Relaxed structures from a DFT study of the Σ3 (33-1)/(1 1 13)[1-10] asymmetric tilt grain boundary in fcc Ir

They can include metastable forms and reference structures, such as a clean host or a free molecule. Learned potentials proposed many of the starting structures, and made any amorphous part.

One form of the boundary (Ir100), relaxed in r2SCAN:
100
Lattice="2.7188 0 0 1.3594 17.7765 -0.0017 -1.3594 -3.0273 29.7952" pbc="T T T"
Ir 1.359 0 0
Ir 1.359 11.876 0.099
Ir 1.359 3.752 0.798
Ir 2.719 9.676 0.906
Ir 1.359 15.555 0.968
Ir 2.719 1.565 1.683
Ir 1.359 7.474 1.701
Ir 2.719 13.429 1.905
Ir 2.719 5.315 2.561
Ir 2.719 17.119 2.639
Ir 1.359 11.23 2.725
Ir 1.359 3.148 3.403
Ir 2.719 9.013 3.497
Ir 1.359 14.986 3.739
Ir 0 0.941 4.25
Ir 1.359 6.864 4.358
Ir 2.719 12.765 4.55
Ir 2.719 4.681 5.168
Ir 1.359 10.542 5.314
Ir 1.359 2.461 5.99
Ir 1.359 -0.293 6.123
Ir 2.719 8.379 6.17
Ir 2.719 14.855 6.195
Ir 1.359 6.188 6.957
Ir 2.719 11.914 7.149
Ir 2.719 3.958 7.741
Ir 0 1.198 7.931
Ir 1.359 9.841 8.122
Ir 1.359 16.291 8.089
Ir 1.359 13.717 8.367
Ir 2.719 7.669 8.767
Ir 1.359 5.43 9.51
Ir 1.359 2.697 9.706
Ir 1.359 0.034 9.944
Ir 2.719 15.15 10.2
Ir 2.719 12.388 10.296
Ir 2.719 9.669 10.574
Ir 2.719 6.918 11.252
Ir 0 4.228 11.498
Ir 0 1.554 11.741
Ir 0 -1.114 11.989
Ir 1.359 13.92 12.158
Ir 1.359 11.219 12.349
Ir 1.359 8.575 12.769
Ir 1.359 5.781 13.246
Ir 1.359 3.09 13.528
Ir 1.359 0.421 13.794
Ir 2.719 15.468 13.977
Ir 2.719 12.77 14.19
Ir 2.719 10.107 14.505
Ir 0 7.373 14.897
Ir 0 4.64 15.29
Ir 0 1.977 15.605
Ir 0 -0.722 15.818
Ir 1.359 14.326 16.001
Ir 1.359 11.657 16.267
Ir 1.359 8.965 16.549
Ir 1.359 6.172 17.026
Ir 1.359 3.527 17.446
Ir 1.359 0.826 17.637
Ir 2.719 15.861 17.806
Ir 2.719 13.192 18.054
Ir 2.719 10.518 18.297
Ir 0 7.828 18.542
Ir 0 5.077 19.221
Ir 0 2.359 19.499
Ir 0 -0.403 19.595
Ir 1.359 14.712 19.851
Ir 1.359 12.049 20.088
Ir 1.359 9.317 20.285
Ir 0 7.078 21.028
Ir 1.359 1.029 21.428
Ir 1.359 -1.545 21.706
Ir 1.359 4.905 21.673
Ir 2.719 13.548 21.864
Ir 0 10.789 22.054
Ir 0 2.833 22.646
Ir 1.359 8.558 22.838
Ir 0 -0.108 23.6
Ir 0 6.367 23.625
Ir 1.359 15.039 23.672
Ir 1.359 12.285 23.805
Ir 1.359 4.204 24.481
Ir 0 10.066 24.627
Ir 0 1.981 25.245
Ir 1.359 7.883 25.437
Ir 2.719 13.805 25.545
Ir 1.359 -0.239 26.055
Ir 0 5.734 26.298
Ir 1.359 11.598 26.391
Ir 1.359 3.516 27.07
Ir 0 -2.373 27.156
Ir 0 9.431 27.234
Ir 0 1.317 27.89
Ir 1.359 7.273 28.094
Ir 0 13.181 28.112
Ir 1.359 -0.809 28.827
Ir 0 5.07 28.888
Ir 1.359 10.994 28.997
Ir 1.359 2.87 29.696

One form of the boundary (Ir96), relaxed in r2SCAN:
96
Lattice="2.7188 0 0 1.3594 17.7765 0.0037 -1.3594 7.7353 28.6268" pbc="T T T"
Ir 1.359 1.881 0.436
Ir 1.359 13.674 0.442
Ir 2.719 7.839 0.49
Ir 1.359 5.657 1.33
Ir 2.719 11.475 1.335
Ir 1.359 17.466 1.303
Ir 2.719 3.453 2.166
Ir 2.719 15.25 2.161
Ir 1.359 9.371 2.297
Ir 1.359 1.268 3.05
Ir 2.719 7.191 3.141
Ir 1.359 13.021 3.082
Ir 1.359 4.979 3.944
Ir 1.359 16.854 3.88
Ir 2.719 10.917 4.151
Ir 2.719 14.636 4.707
Ir 0 2.824 4.822
Ir 1.359 8.717 4.975
Ir 2.719 18.402 5.636
Ir 2.719 6.5 5.742
Ir 1.359 16.176 6.453
Ir 1.359 4.337 6.628
Ir 1.359 10.81 6.621
Ir 1.359 13.432 6.582
Ir 0 2.135 7.416
Ir 1.359 7.845 7.593
Ir 2.719 17.675 8.202
Ir 2.719 14.921 8.391
Ir 2.719 12.238 8.536
Ir 0 5.782 8.59
Ir 2.719 9.667 8.779
Ir 1.359 3.6 9.228
Ir 1.359 19.137 9.97
Ir 1.359 16.415 10.171
Ir 1.359 13.754 10.4
Ir 1.359 11.083 10.623
Ir 1.359 8.301 10.682
Ir 1.359 5.584 11.024
Ir 2.719 20.603 11.719
Ir 2.719 17.939 11.973
Ir 2.719 15.276 12.209
Ir 2.719 12.593 12.424
Ir 0 9.838 12.56
Ir 0 7.147 12.768
Ir 0 4.484 13.215
Ir 1.359 19.483 13.73
Ir 1.359 16.82 14.023
Ir 1.359 14.142 14.245
Ir 1.359 11.376 14.38
Ir 1.359 8.698 14.602
Ir 1.359 6.035 14.895
Ir 2.719 21.034 15.41
Ir 2.719 18.371 15.858
Ir 2.719 15.68 16.066
Ir 0 12.925 16.201
Ir 0 10.242 16.416
Ir 0 7.579 16.652
Ir 0 4.914 16.906
Ir 1.359 19.934 17.601
Ir 1.359 17.217 17.943
Ir 1.359 14.435 18.003
Ir 1.359 11.764 18.225
Ir 1.359 9.103 18.454
Ir 1.359 6.381 18.655
Ir 1.359 21.918 19.397
Ir 0 15.85 19.846
Ir 2.719 19.736 20.035
Ir 0 13.28 20.089
Ir 0 10.597 20.234
Ir 0 7.843 20.423
Ir 1.359 17.673 21.032
Ir 2.719 23.383 21.209
Ir 1.359 12.086 22.043
Ir 1.359 14.708 22.004
Ir 1.359 21.181 21.997
Ir 1.359 9.342 22.172
Ir 0 19.017 22.884
Ir 0 7.116 22.989
Ir 1.359 16.801 23.65
Ir 2.719 22.694 23.803
Ir 0 10.881 23.919
Ir 0 14.601 24.474
Ir 1.359 8.664 24.745
Ir 1.359 20.539 24.682
Ir 1.359 12.496 25.544
Ir 0 18.327 25.484
Ir 1.359 24.25 25.575
Ir 1.359 16.147 26.329
Ir 0 10.268 26.465
Ir 0 22.065 26.459
Ir 1.359 8.052 27.322
Ir 0 14.043 27.29
Ir 1.359 19.861 27.295
Ir 0 17.679 28.135
Ir 1.359 11.844 28.184
Ir 1.359 23.636 28.189

One form of the boundary (Ir98), relaxed in r2SCAN:
98
Lattice="2.7188 0 0 1.3594 17.7765 0.002 0 -3.469 29.2642" pbc="T T T"
Ir 3.399 10.739 0.42
Ir 2.039 16.671 0.412
Ir 2.039 4.879 0.527
Ir 3.399 14.473 1.247
Ir 0.68 2.682 1.37
Ir 2.039 8.555 1.352
Ir 2.039 12.294 2.138
Ir 2.039 0.466 2.183
Ir 0.68 6.427 2.307
Ir 2.039 16.05 3.022
Ir 3.399 10.086 3.073
Ir 2.039 4.232 3.165
Ir 0.68 2.009 3.949
Ir 3.399 13.878 3.866
Ir 2.039 7.971 4.154
Ir 2.039 11.668 4.71
Ir 2.039 -0.159 4.808
Ir 0.68 5.767 4.972
Ir 2.039 15.429 5.629
Ir 2.039 3.537 5.755
Ir 3.399 13.207 6.457
Ir 0.68 1.368 6.601
Ir 3.399 10.455 6.601
Ir 0.68 7.824 6.662
Ir 2.039 -0.82 7.406
Ir 0.68 4.949 7.557
Ir 2.039 14.718 8.203
Ir 2.039 11.952 8.403
Ir 2.039 2.861 8.524
Ir 2.039 9.264 8.571
Ir 2.039 6.687 8.871
Ir 0.68 0.694 9.195
Ir 3.399 16.21 9.958
Ir 3.399 13.464 10.174
Ir 3.399 10.798 10.419
Ir 3.399 8.148 10.698
Ir 0.68 5.44 10.85
Ir 0.68 2.737 10.998
Ir 0.68 -0.029 11.657
Ir 2.039 15.012 11.949
Ir 2.039 12.319 12.214
Ir 2.039 9.66 12.484
Ir 2.039 6.955 12.699
Ir 2.039 4.25 12.856
Ir 2.039 1.625 13.187
Ir 2.039 -1.159 13.632
Ir 3.399 13.852 13.979
Ir 3.399 11.174 14.281
Ir 3.399 8.499 14.52
Ir 0.68 5.812 14.745
Ir 0.68 3.137 14.984
Ir 0.68 0.458 15.285
Ir 2.039 15.47 15.632
Ir 2.039 12.686 16.078
Ir 2.039 10.06 16.409
Ir 2.039 7.356 16.566
Ir 2.039 4.65 16.78
Ir 2.039 1.992 17.05
Ir 2.039 -0.701 17.316
Ir 3.399 14.34 17.607
Ir 3.399 11.574 18.267
Ir 3.399 8.871 18.414
Ir 0.68 6.163 18.566
Ir 0.68 3.512 18.846
Ir 0.68 0.846 19.091
Ir 0.68 -1.9 19.306
Ir 3.399 13.617 20.069
Ir 2.039 7.624 20.393
Ir 2.039 5.047 20.694
Ir 2.039 11.45 20.74
Ir 2.039 2.359 20.862
Ir 2.039 -0.408 21.061
Ir 3.399 9.362 21.708
Ir 2.039 15.131 21.858
Ir 3.399 6.487 22.602
Ir 0.68 3.856 22.664
Ir 3.399 12.943 22.664
Ir 0.68 1.104 22.808
Ir 2.039 10.774 23.509
Ir 2.039 -1.119 23.635
Ir 3.399 8.544 24.293
Ir 2.039 14.47 24.457
Ir 2.039 2.642 24.555
Ir 2.039 6.34 25.11
Ir 3.399 12.302 25.315
Ir 0.68 0.433 25.399
Ir 2.039 10.078 26.1
Ir 2.039 -1.739 26.243
Ir 0.68 4.224 26.191
Ir 3.399 7.884 26.958
Ir 2.039 2.017 27.126
Ir 2.039 13.845 27.082
Ir 2.039 5.756 27.913
Ir 3.399 11.629 27.894
Ir 0.68 -0.162 28.018
Ir 2.039 9.432 28.738
Ir 0.68 3.571 28.845
Ir 2.039 -2.36 28.852

One form of the boundary (Ir100), relaxed in r2SCAN:
100
Lattice="2.7188 0 0 1.3594 17.7765 -0.0015 -1.3594 -2.9117 29.8932" pbc="T T T"
Ir 1.359 0 0
Ir 1.359 11.87 0.043
Ir 1.359 3.746 0.858
Ir 2.719 9.674 0.888
Ir 1.359 15.594 0.867
Ir 1.359 7.474 1.728
Ir 2.719 1.547 1.759
Ir 2.719 13.445 1.826
Ir 2.719 5.307 2.612
Ir 1.359 11.236 2.672
Ir 2.719 17.126 2.667
Ir 1.359 3.112 3.49
Ir 2.719 9.036 3.491
Ir 1.359 15.004 3.575
Ir 0 0.886 4.4
Ir 1.359 6.887 4.389
Ir 2.719 12.79 4.439
Ir 2.719 4.699 5.223
Ir 1.359 10.561 5.291
Ir 2.719 16.541 5.456
Ir 1.359 2.463 6.05
Ir 2.719 8.438 6.18
Ir 1.359 14.343 6.189
Ir 1.359 6.25 6.985
Ir 2.719 12.082 7.029
Ir 2.719 4.002 7.789
Ir 0 1.223 7.925
Ir 1.359 16.349 8.001
Ir 1.359 9.965 8.093
Ir 1.359 13.63 8.66
Ir 2.719 7.778 8.783
Ir 1.359 5.532 9.529
Ir 1.359 2.743 9.726
Ir 1.359 0.062 9.911
Ir 2.719 15.24 10.22
Ir 2.719 12.426 10.507
Ir 2.719 9.751 10.62
Ir 2.719 7.007 11.269
Ir 0 4.277 11.488
Ir 0 1.595 11.75
Ir 0 -1.05 12.033
Ir 1.359 14.001 12.246
Ir 1.359 11.242 12.488
Ir 1.359 8.619 12.848
Ir 1.359 5.853 13.248
Ir 1.359 3.145 13.535
Ir 1.359 0.474 13.826
Ir 2.719 15.535 14.028
Ir 2.719 12.829 14.277
Ir 2.719 10.155 14.615
Ir 0 7.431 14.946
Ir 0 4.707 15.278
Ir 0 2.033 15.616
Ir 0 -0.673 15.865
Ir 1.359 14.388 16.067
Ir 1.359 11.718 16.358
Ir 1.359 9.009 16.645
Ir 1.359 6.243 17.045
Ir 1.359 3.621 17.405
Ir 1.359 0.861 17.647
Ir 2.719 15.912 17.86
Ir 2.719 13.267 18.143
Ir 2.719 10.585 18.405
Ir 0 7.856 18.624
Ir 0 5.111 19.273
Ir 0 2.437 19.386
Ir 0 -0.378 19.673
Ir 1.359 14.801 19.982
Ir 1.359 12.12 20.167
Ir 1.359 9.331 20.364
Ir 0 7.084 21.11
Ir 1.359 1.232 21.233
Ir 1.359 4.898 21.8
Ir 1.359 -1.487 21.892
Ir 2.719 13.639 21.968
Ir 0 10.86 22.104
Ir 0 2.78 22.864
Ir 1.359 8.612 22.908
Ir 1.359 0.52 23.704
Ir 0 6.425 23.713
Ir 1.359 12.399 23.843
Ir 0 -1.679 24.437
Ir 1.359 4.301 24.602
Ir 0 10.164 24.67
Ir 0 2.072 25.454
Ir 1.359 7.975 25.504
Ir 2.719 13.976 25.493
Ir 1.359 -0.141 26.318
Ir 0 5.826 26.402
Ir 1.359 11.75 26.403
Ir 0 -2.264 27.226
Ir 1.359 3.627 27.221
Ir 0 9.555 27.281
Ir 0 1.418 28.067
Ir 0 13.316 28.134
Ir 1.359 7.389 28.165
Ir 1.359 -0.731 29.026
Ir 0 5.188 29.005
Ir 1.359 11.116 29.035
Ir 1.359 2.992 29.85
